Relaxed point defects in CaRhAs2 (Cmcm)

Each is one defect in a periodic cell, named by the atoms that it adds and removes. Nearby atoms may have rearranged, and its site needn't be the most stable one. Unless it was free, the lattice is the bulk crystal's, which may come from another functional.

One Ca vacancy (As24Ca11Rh12), relaxed in r2SCAN:
47
Lattice="0 0 9.2502 -6.2991 -8.2442 0 6.2991 -8.2442 0" pbc="T T T"
As -2.041 -12.653 1.156
As 2.041 -12.653 1.156
Rh 0 -11.277 1.156
As -4.169 -8.873 1.156
As 0 -8.879 1.156
As 4.169 -8.873 1.156
Ca -2.108 -6.514 1.156
Ca 2.108 -6.514 1.156
As 0 -4.292 1.156
Rh -2.149 -3.037 1.156
Rh 2.149 -3.037 1.156
Ca 0 -1.7 3.415
Rh -2.114 -13.466 3.485
Rh 2.114 -13.466 3.485
As 0 -12.191 3.471
Ca -2.087 -9.976 3.474
Ca 2.087 -9.976 3.474
As -4.21 -7.627 3.453
As 0 -7.613 3.456
As 4.21 -7.627 3.453
Rh 0 -5.205 3.464
As -2.106 -3.915 3.466
As 2.106 -3.915 3.466
Ca 0 -14.755 5.781
As -2.104 -12.551 5.781
As 2.104 -12.551 5.781
Rh 0 -11.26 5.781
As -4.166 -8.851 5.781
As 0 -8.854 5.781
As 4.166 -8.851 5.781
Ca -2.099 -6.509 5.781
Ca 2.099 -6.509 5.781
As 0 -4.313 5.781
Rh -2.093 -3.016 5.781
Rh 2.093 -3.016 5.781
Rh -2.114 -13.466 8.077
Rh 2.114 -13.466 8.077
As 0 -12.191 8.092
Ca -2.087 -9.976 8.088
Ca 2.087 -9.976 8.088
As -4.21 -7.627 8.11
As 0 -7.613 8.106
As 4.21 -7.627 8.11
Rh 0 -5.205 8.099
As -2.106 -3.915 8.096
As 2.106 -3.915 8.096
Ca 0 -1.7 8.148
